Relaxed structures from a DFT study of Mg on Ga's site at the threading edge (a-type) dislocation in GaN (P63mc)

They can include metastable forms and reference structures, such as a clean host or a free molecule. Learned potentials proposed many of the starting structures, and made any amorphous part.

The defect in the dipole's cell (Ga339MgN340, charge -1), relaxed in r2SCAN:
680
Lattice="27.1054 0 -0.0001 1.511 27.6512 -0.0001 0 0 10.3674" pbc="T T T"
Ga 16.188 1.613 -0.001
Ga 12.818 1.771 0.001
Ga 26.246 1.753 0
Ga 2.554 1.933 0
Ga 9.427 1.945 0.001
Ga 4.121 4.733 0.002
Ga 7.867 4.752 0.003
Ga 19.522 7.015 0
Ga 22.72 7.036 -0.001
Ga 16.334 7.077 -0.001
Ga 17.974 9.81 0.003
Ga 21.074 9.775 0.002
Ga 14.912 9.947 0.003
Ga 24.165 9.85 0.003
Ga 27.195 10.044 0.002
Ga 11.896 10.131 0.003
Ga 19.519 12.548 0.002
Ga 22.58 12.565 0.001
Ga 16.499 12.7 0.002
Ga 25.59 12.762 0
Ga 13.501 12.896 0.003
Ga 1.444 13.058 0
Ga 10.528 13.125 0.003
Ga 4.452 13.267 0.001
Ga 7.515 13.287 0.002
Ga 15.077 15.662 0.003
Ga 12.082 15.864 0.004
Ga 2.895 15.974 0.002
Ga 9.048 16.016 0.005
Ga 5.969 16.057 0.004
Ga 16.721 18.422 -0.001
Ga 13.702 18.606 0.002
Ga 1.271 18.685 0.002
Ga 10.624 18.748 0.005
Ga 4.377 18.797 0.003
Ga 7.506 18.816 0.004
Ga 12.331 21.448 0.002
Ga 9.114 21.542 0.002
Ga 5.89 21.558 0.001
Ga 14.154 24.072 -0.001
Ga 10.81 24.226 0
Ga 7.505 24.284 0
Ga 15.939 26.666 0.002
Ga 26.136 26.663 -0.001
Ga 2.44 26.84 0
Ga 12.555 26.836 0.001
Ga 5.833 26.992 -0.001
Ga 9.176 26.99 0
N 17.977 9.816 1.948
N 21.078 9.779 1.946
N 24.171 9.857 1.946
N 11.877 10.145 1.949
N 27.212 10.052 1.945
N 3.036 10.376 1.926
N 8.942 10.419 1.928
N 5.988 10.65 1.904
N 19.526 12.56 1.937
N 22.574 12.58 1.936
N 16.503 12.706 1.943
N 25.584 12.772 1.939
N 13.507 12.914 1.948
N 1.437 13.066 1.938
N 10.532 13.136 1.942
N 4.438 13.293 1.932
N 7.526 13.315 1.934
N 21.038 15.291 1.918
N 18.047 15.431 1.932
N 24.025 15.467 1.927
N 15.08 15.682 1.947
N 26.976 15.781 1.939
N 12.086 15.88 1.946
N 2.887 15.99 1.941
N 9.056 16.032 1.944
N 5.969 16.069 1.943
N 19.575 18.112 1.901
N 22.49 18.122 1.9
N 16.687 18.441 1.946
N 25.367 18.496 1.933
N 13.68 18.621 1.946
N 1.287 18.695 1.942
N 4.383 18.802 1.947
N 7.508 18.822 1.949
N 10.62 18.758 1.949
N 23.466 21.173 1.919
N 26.581 21.341 1.944
N 19.522 1.535 1.964
N 16.191 1.591 1.966
N 22.86 1.579 1.965
N 26.251 1.728 1.964
N 12.814 1.75 1.966
N 2.56 1.91 1.968
N 9.42 1.927 1.969
N 5.994 2.088 1.975
N 17.881 4.28 1.961
N 21.165 4.266 1.96
N 24.474 4.337 1.962
N 14.585 4.374 1.963
N 0.731 4.495 1.964
N 11.24 4.537 1.966
N 4.168 4.707 1.973
N 7.817 4.727 1.975
N 19.524 7.01 1.955
N 22.734 7.031 1.955
N 16.322 7.076 1.957
N 25.956 7.144 1.956
N 13.12 7.214 1.958
N 2.093 7.36 1.954
N 9.891 7.414 1.956
N 5.211 7.796 1.954
N 6.78 7.807 1.955
N 14.906 9.956 1.95
N 18.567 21.162 2.005
N 15.479 21.299 1.953
N 12.307 21.449 1.955
N 2.678 21.484 1.951
N 9.109 21.538 1.955
N 5.896 21.552 1.954
N 21.035 23.645 1.98
N 17.505 23.896 1.969
N 24.558 23.901 1.963
N 14.132 24.065 1.961
N 27.955 24.081 1.958
N 4.197 24.224 1.96
N 10.805 24.212 1.962
N 7.505 24.269 1.961
N 19.35 26.465 1.967
N 22.719 26.467 1.97
N 15.934 26.644 1.967
N 26.142 26.638 1.964
N 2.443 26.814 1.963
N 12.551 26.817 1.965
N 5.83 26.968 1.966
N 9.177 26.969 1.967
Ga 19.9 19.954 2.476
Ga 22.13 19.952 2.478
Ga 17.85 0.67 2.59
Ga 21.193 0.672 2.591
Ga 14.47 0.827 2.594
Ga 24.584 0.822 2.592
Ga 0.887 0.999 2.593
Ga 11.085 1.003 2.595
Ga 4.307 1.17 2.591
Ga 7.68 1.172 2.592
Ga 16.217 3.437 2.593
Ga 19.52 3.38 2.592
Ga 22.831 3.423 2.592
Ga 12.88 3.589 2.594
Ga 26.185 3.564 2.593
Ga 2.482 3.75 2.598
Ga 9.499 3.768 2.598
Ga 5.995 3.966 2.599
Ga 17.908 6.123 2.594
Ga 21.135 6.107 2.593
Ga 14.686 6.217 2.594
Ga 24.374 6.177 2.593
Ga 0.529 6.331 2.592
Ga 11.449 6.378 2.593
Ga 3.818 6.53 2.594
Ga 8.175 6.553 2.596
Ga 19.519 8.85 2.596
Ga 16.402 8.918 2.597
Ga 22.649 8.869 2.596
Ga 25.757 8.98 2.597
Ga 13.324 9.059 2.598
Ga 1.701 9.186 2.599
Ga 10.291 9.247 2.6
Ga 4.611 9.553 2.593
Ga 7.378 9.57 2.592
Ga 21.057 11.61 2.594
Ga 17.979 11.652 2.595
Ga 24.131 11.691 2.594
Ga 14.946 11.802 2.596
Ga 27.152 11.896 2.593
Ga 11.947 11.998 2.596
Ga 3.007 12.198 2.594
Ga 8.973 12.242 2.595
Ga 5.988 12.407 2.595
Ga 19.511 14.383 2.589
Ga 22.573 14.4 2.588
Ga 16.502 14.544 2.592
Ga 25.582 14.606 2.589
Ga 13.525 14.767 2.595
Ga 1.437 14.899 2.592
Ga 10.53 14.97 2.595
Ga 4.446 15.099 2.596
Ga 7.507 15.12 2.597
Ga 21.031 17.096 2.566
Ga 18.06 17.26 2.58
Ga 24.012 17.289 2.58
Ga 15.133 17.535 2.592
Ga 26.936 17.62 2.589
Ga 12.117 17.72 2.594
Ga 2.86 17.814 2.593
Ga 5.952 17.891 2.595
Ga 9.052 17.857 2.595
Ga 16.988 20.273 2.6
Ga 25.075 20.313 2.578
Ga 13.858 20.455 2.587
Ga 28.219 20.519 2.585
Ga 4.305 20.629 2.589
Ga 10.69 20.589 2.591
Ga 7.502 20.651 2.592
Ga 19.139 22.891 2.605
Ga 22.893 22.929 2.578
Ga 15.766 23.115 2.579
Ga 26.31 23.155 2.58
Ga 2.558 23.312 2.586
Ga 12.436 23.279 2.588
Ga 5.863 23.385 2.589
Ga 9.144 23.372 2.59
Ga 21.03 25.538 2.585
Ga 17.598 25.718 2.59
Ga 24.469 25.728 2.588
Ga 14.207 25.894 2.591
Ga 27.882 25.91 2.589
Ga 4.166 26.062 2.59
Ga 7.505 26.111 2.591
Ga 10.837 26.051 2.591
N 17.912 6.128 4.547
N 21.128 6.114 4.547
N 14.709 6.218 4.547
N 24.35 6.182 4.545
N 0.448 6.323 4.542
N 11.533 6.365 4.544
N 3.562 6.489 4.523
N 8.437 6.51 4.525
N 19.516 8.843 4.54
N 16.403 8.906 4.541
N 22.644 8.863 4.539
N 13.341 9.042 4.54
N 25.742 8.968 4.537
N 1.663 9.166 4.534
N 10.332 9.223 4.536
N 4.539 9.538 4.505
N 7.454 9.555 4.506
N 17.968 11.632 4.534
N 21.056 11.594 4.533
N 24.141 11.672 4.532
N 14.939 11.783 4.538
N 27.16 11.879 4.534
N 11.941 11.976 4.539
N 3.005 12.191 4.525
N 8.979 12.234 4.528
N 5.989 12.37 4.515
N 19.499 14.348 4.521
N 22.589 14.368 4.519
N 16.494 14.527 4.532
N 25.593 14.593 4.527
N 13.515 14.744 4.539
N 1.446 14.887 4.531
N 10.522 14.957 4.537
N 4.453 15.081 4.53
N 7.5 15.103 4.532
N 21.036 17.013 4.484
N 18.087 17.247 4.513
N 23.996 17.283 4.508
N 15.143 17.513 4.538
N 26.924 17.608 4.532
N 12.117 17.707 4.542
N 2.857 17.804 4.537
N 9.047 17.847 4.54
N 5.948 17.884 4.539
N 20.253 19.859 4.54
N 21.822 19.866 4.534
N 24.94 20.301 4.535
N 13.897 20.449 4.548
N 28.179 20.519 4.543
N 4.293 20.633 4.545
N 10.698 20.589 4.548
N 7.5 20.654 4.547
N 17.846 0.701 4.559
N 21.197 0.703 4.558
N 14.469 0.855 4.558
N 24.586 0.853 4.555
N 0.887 1.029 4.557
N 11.084 1.029 4.559
N 4.312 1.204 4.562
N 7.674 1.204 4.563
N 19.52 3.399 4.554
N 22.83 3.444 4.553
N 16.217 3.456 4.554
N 12.887 3.605 4.555
N 26.178 3.585 4.554
N 2.47 3.765 4.561
N 9.511 3.78 4.563
N 5.995 4.026 4.575
N 17.121 20.245 4.569
N 19.21 22.95 4.585
N 22.862 22.96 4.553
N 15.78 23.13 4.552
N 26.298 23.17 4.55
N 2.554 23.33 4.55
N 12.437 23.294 4.553
N 5.861 23.4 4.551
N 9.142 23.386 4.552
N 21.033 25.586 4.563
N 17.602 25.747 4.559
N 24.469 25.757 4.556
N 14.205 25.92 4.557
N 27.882 25.94 4.554
N 4.169 26.091 4.556
N 7.504 26.134 4.556
N 10.832 26.078 4.558
Ga 4.885 7.714 5.088
Ga 7.111 7.73 5.09
Ga 16.189 1.611 5.183
Ga 19.52 1.553 5.182
Ga 22.859 1.603 5.182
Ga 12.82 1.768 5.184
Ga 26.246 1.752 5.183
Ga 2.554 1.933 5.184
Ga 9.427 1.944 5.184
Ga 5.995 2.119 5.181
Ga 17.881 4.292 5.183
Ga 21.162 4.28 5.182
Ga 14.592 4.385 5.182
Ga 24.465 4.353 5.181
Ga 0.71 4.508 5.179
Ga 11.263 4.545 5.18
Ga 4.121 4.733 5.186
Ga 7.867 4.752 5.187
Ga 19.522 7.015 5.184
Ga 22.719 7.036 5.183
Ga 16.334 7.077 5.183
Ga 25.91 7.146 5.181
Ga 13.167 7.211 5.181
Ga 1.946 7.351 5.181
Ga 10.043 7.402 5.183
Ga 17.974 9.81 5.187
Ga 21.074 9.775 5.186
Ga 14.912 9.947 5.187
Ga 24.165 9.852 5.186
Ga 27.195 10.045 5.186
Ga 11.896 10.132 5.187
Ga 3.013 10.376 5.181
Ga 8.969 10.417 5.183
Ga 5.99 10.575 5.17
Ga 19.519 12.549 5.186
Ga 22.579 12.568 5.185
Ga 16.498 12.699 5.186
Ga 25.588 12.765 5.183
Ga 13.502 12.899 5.186
Ga 1.443 13.058 5.184
Ga 10.528 13.126 5.187
Ga 4.452 13.267 5.185
Ga 7.515 13.287 5.186
Ga 21.037 15.263 5.18
Ga 18.055 15.432 5.183
Ga 24.018 15.467 5.18
Ga 15.081 15.667 5.186
Ga 26.979 15.769 5.182
Ga 12.083 15.866 5.188
Ga 2.894 15.974 5.186
Ga 9.048 16.016 5.189
Ga 5.969 16.057 5.187
Ga 19.65 18.106 5.181
Ga 22.415 18.109 5.168
Ga 16.734 18.415 5.19
Ga 25.324 18.478 5.182
Ga 13.704 18.607 5.19
Ga 1.268 18.684 5.185
Ga 10.626 18.748 5.189
Ga 4.376 18.796 5.187
Ga 7.507 18.816 5.188
Ga 18.854 21.109 5.2
Ga 23.207 21.134 5.172
Ga 15.575 21.285 5.187
Ga 26.495 21.332 5.177
Ga 12.34 21.447 5.184
Ga 2.651 21.488 5.182
Ga 9.117 21.542 5.185
Ga 5.89 21.557 5.184
Ga 21.028 23.701 5.188
Ga 17.526 23.896 5.191
Ga 24.537 23.911 5.183
Ga 14.149 24.073 5.184
Ga 27.943 24.099 5.181
Ga 4.194 24.242 5.182
Ga 10.811 24.225 5.184
Ga 7.506 24.283 5.184
Ga 19.345 26.49 5.183
Ga 22.717 26.494 5.18
Ga 15.942 26.66 5.186
Ga 26.136 26.663 5.183
Ga 2.439 26.84 5.183
Ga 12.556 26.836 5.185
Ga 5.833 26.991 5.183
Ga 9.176 26.99 5.183
N 19.522 1.534 7.148
N 16.191 1.591 7.149
N 22.861 1.579 7.148
N 26.252 1.728 7.148
N 12.814 1.75 7.149
N 17.881 4.28 7.145
N 21.165 4.266 7.144
N 24.474 4.337 7.145
N 14.585 4.373 7.147
N 0.731 4.495 7.148
N 11.24 4.537 7.15
N 19.524 7.01 7.139
N 22.734 7.031 7.139
N 16.322 7.075 7.14
N 25.956 7.144 7.139
N 13.12 7.214 7.142
N 2.094 7.36 7.138
N 9.891 7.414 7.14
N 5.212 7.796 7.138
N 6.78 7.807 7.139
N 17.977 9.816 7.132
N 21.078 9.779 7.13
N 24.171 9.857 7.129
N 14.906 9.956 7.134
N 11.877 10.145 7.132
N 27.212 10.052 7.128
N 3.036 10.376 7.11
N 8.942 10.419 7.112
N 5.988 10.65 7.088
N 19.526 12.56 7.121
N 22.574 12.58 7.119
N 16.503 12.706 7.127
N 25.584 12.772 7.122
N 13.507 12.914 7.131
N 1.437 13.066 7.122
N 10.532 13.136 7.126
N 4.438 13.293 7.116
N 7.526 13.315 7.117
N 21.038 15.292 7.1
N 18.049 15.431 7.116
N 24.026 15.465 7.11
N 15.08 15.68 7.128
N 26.976 15.781 7.123
N 12.086 15.88 7.13
N 2.887 15.99 7.124
N 9.057 16.032 7.128
N 5.97 16.069 7.126
N 19.577 18.116 7.094
N 22.493 18.115 7.076
N 16.688 18.427 7.119
N 25.369 18.496 7.117
N 13.682 18.621 7.132
N 1.288 18.695 7.125
N 4.383 18.802 7.13
N 7.509 18.821 7.132
N 10.62 18.758 7.132
N 18.586 21.158 7.138
N 23.481 21.179 7.097
N 15.479 21.303 7.13
N 26.586 21.342 7.126
N 12.308 21.449 7.136
N 2.68 21.484 7.134
N 9.11 21.538 7.138
N 5.897 21.552 7.137
N 17.499 23.893 7.148
N 24.562 23.902 7.147
N 14.132 24.064 7.146
N 27.957 24.082 7.142
N 4.198 24.224 7.143
N 10.805 24.212 7.145
N 7.505 24.269 7.145
N 15.935 26.643 7.149
N 26.143 26.639 7.147
N 2.443 26.815 7.147
N 12.551 26.817 7.149
N 2.56 1.91 7.151
N 9.42 1.927 7.152
N 5.994 2.088 7.159
N 4.168 4.707 7.157
N 7.817 4.727 7.159
N 21.051 23.65 7.157
N 19.351 26.463 7.154
N 22.72 26.469 7.15
N 5.83 26.968 7.15
N 9.178 26.969 7.151
Ga 19.924 19.947 7.721
Ga 22.153 19.946 7.652
Ga 17.85 0.67 7.775
Ga 21.194 0.673 7.775
Ga 14.47 0.827 7.778
Ga 24.585 0.823 7.776
Ga 0.887 0.999 7.777
Ga 11.085 1.003 7.779
Ga 4.307 1.17 7.775
Ga 7.68 1.172 7.776
Ga 16.217 3.437 7.777
Ga 19.52 3.38 7.776
Ga 22.831 3.423 7.776
Ga 12.88 3.588 7.778
Ga 26.185 3.564 7.777
Ga 2.482 3.75 7.781
Ga 9.499 3.768 7.782
Ga 5.995 3.966 7.782
Ga 17.908 6.123 7.778
Ga 21.135 6.107 7.777
Ga 14.686 6.217 7.778
Ga 24.374 6.177 7.776
Ga 0.529 6.331 7.776
Ga 11.449 6.378 7.777
Ga 3.818 6.53 7.777
Ga 8.175 6.553 7.779
Ga 19.519 8.85 7.779
Ga 16.402 8.918 7.781
Ga 22.649 8.869 7.779
Ga 25.757 8.98 7.78
Ga 13.324 9.059 7.782
Ga 1.701 9.186 7.782
Ga 10.291 9.247 7.783
Ga 4.611 9.553 7.776
Ga 7.378 9.57 7.776
Ga 21.057 11.61 7.777
Ga 17.98 11.652 7.779
Ga 24.131 11.691 7.778
Ga 14.947 11.802 7.78
Ga 27.153 11.895 7.777
Ga 11.947 11.998 7.779
Ga 3.008 12.198 7.778
Ga 8.973 12.242 7.779
Ga 5.988 12.407 7.778
Ga 19.512 14.382 7.774
Ga 22.573 14.4 7.772
Ga 16.502 14.544 7.777
Ga 25.583 14.605 7.773
Ga 13.525 14.765 7.778
Ga 1.438 14.899 7.776
Ga 10.53 14.97 7.779
Ga 4.447 15.099 7.78
Ga 7.507 15.12 7.78
Ga 21.036 17.095 7.757
Ga 18.062 17.257 7.775
Ga 24.015 17.286 7.763
Ga 15.132 17.53 7.781
Ga 26.937 17.619 7.773
Ga 12.117 17.72 7.779
Ga 2.861 17.814 7.777
Ga 5.952 17.891 7.778
Ga 9.053 17.857 7.779
Ga 16.965 20.253 7.787
Ga 25.084 20.314 7.765
Ga 13.857 20.455 7.776
Ga 28.222 20.519 7.769
Ga 4.306 20.629 7.773
Ga 10.691 20.589 7.775
Ga 7.503 20.651 7.775
Ga 19.158 22.931 7.796
Ga 22.9 22.928 7.772
Ga 15.764 23.115 7.775
Ga 26.313 23.156 7.765
Ga 2.559 23.312 7.77
Ga 12.435 23.278 7.773
Ga 5.863 23.385 7.773
Ga 9.144 23.372 7.774
Ga 21.037 25.543 7.776
Ga 17.595 25.717 7.78
Ga 24.471 25.729 7.772
Ga 14.206 25.894 7.776
Ga 27.883 25.911 7.773
Ga 4.166 26.062 7.774
Ga 7.505 26.111 7.774
Ga 10.837 26.051 7.775
N 17.846 0.707 9.742
N 21.202 0.71 9.742
N 14.466 0.86 9.741
N 24.587 0.854 9.739
N 0.887 1.03 9.741
N 11.083 1.03 9.743
N 4.312 1.204 9.746
N 7.674 1.205 9.747
N 19.52 3.401 9.737
N 22.831 3.447 9.737
N 16.216 3.458 9.738
N 12.886 3.607 9.739
N 26.178 3.585 9.737
N 2.47 3.765 9.745
N 9.511 3.781 9.747
N 17.912 6.128 9.731
N 21.129 6.115 9.73
N 14.709 6.218 9.73
N 24.35 6.183 9.729
N 0.449 6.323 9.726
N 11.533 6.366 9.728
N 3.562 6.489 9.707
N 8.437 6.51 9.709
N 19.516 8.843 9.724
N 16.403 8.906 9.724
N 22.644 8.862 9.723
N 13.341 9.042 9.724
N 25.743 8.968 9.721
N 1.664 9.165 9.717
N 10.332 9.223 9.72
N 4.54 9.538 9.688
N 7.453 9.555 9.689
N 17.968 11.631 9.718
N 21.056 11.593 9.716
N 24.142 11.67 9.716
N 14.939 11.783 9.722
N 27.161 11.877 9.717
N 11.94 11.975 9.723
N 3.005 12.191 9.709
N 8.978 12.234 9.711
N 5.989 12.37 9.699
N 19.499 14.347 9.705
N 22.591 14.363 9.703
N 16.496 14.528 9.716
N 25.598 14.588 9.711
N 13.512 14.738 9.723
N 1.448 14.886 9.715
N 10.521 14.956 9.72
N 4.454 15.081 9.714
N 7.5 15.102 9.715
N 21.047 17.003 9.672
N 18.092 17.253 9.704
N 24.013 17.269 9.691
N 15.133 17.496 9.724
N 26.93 17.607 9.715
N 12.112 17.705 9.725
N 2.859 17.804 9.72
N 9.046 17.847 9.724
N 5.948 17.884 9.722
N 21.885 19.826 9.684
N 20.337 19.859 9.728
N 17.037 20.203 9.711
N 24.953 20.301 9.72
N 13.873 20.451 9.734
N 28.183 20.52 9.727
N 4.293 20.633 9.729
N 10.69 20.589 9.731
N 7.497 20.655 9.73
N 22.861 22.957 9.742
N 15.785 23.13 9.743
N 19.23 23.064 9.721
N 26.299 23.171 9.734
N 2.555 23.331 9.734
N 12.435 23.295 9.738
N 5.86 23.401 9.735
N 9.142 23.387 9.736
N 21.05 25.612 9.749
N 17.592 25.766 9.744
N 24.471 25.758 9.74
N 14.204 25.921 9.741
N 27.883 25.94 9.738
N 4.169 26.091 9.74
N 7.504 26.134 9.739
N 10.831 26.079 9.741
N 5.995 4.026 9.758
Ga 4.885 7.714 10.272
Ga 7.111 7.73 10.274
Ga 19.668 18.128 10.349
Mg 18.845 21.127 10.343
Ga 19.521 1.554 10.365
Ga 22.861 1.606 10.366
Ga 5.995 2.119 10.365
Ga 17.881 4.293 10.366
Ga 21.162 4.281 10.366
Ga 14.592 4.386 10.365
Ga 24.466 4.354 10.365
Ga 0.71 4.508 10.363
Ga 11.262 4.546 10.363
Ga 25.911 7.146 10.365
Ga 13.167 7.211 10.365
Ga 1.946 7.351 10.365
Ga 10.042 7.402 10.366
Ga 3.013 10.375 10.365
Ga 8.969 10.417 10.366
Ga 5.99 10.575 10.354
Ga 21.039 15.258 10.364
Ga 18.058 15.438 10.366
Ga 24.023 15.458 10.363
Ga 26.98 15.768 10.365
Ga 22.435 18.092 10.353
Ga 25.331 18.477 10.364
Ga 23.208 21.122 10.352
Ga 15.571 21.27 10.363
Ga 26.499 21.333 10.361
Ga 2.653 21.489 10.365
Ga 21 23.716 10.361
Ga 17.554 23.905 10.366
Ga 24.533 23.909 10.365
Ga 27.943 24.099 10.364
Ga 4.194 24.242 10.366
Ga 19.347 26.494 10.361
Ga 22.722 26.502 10.365
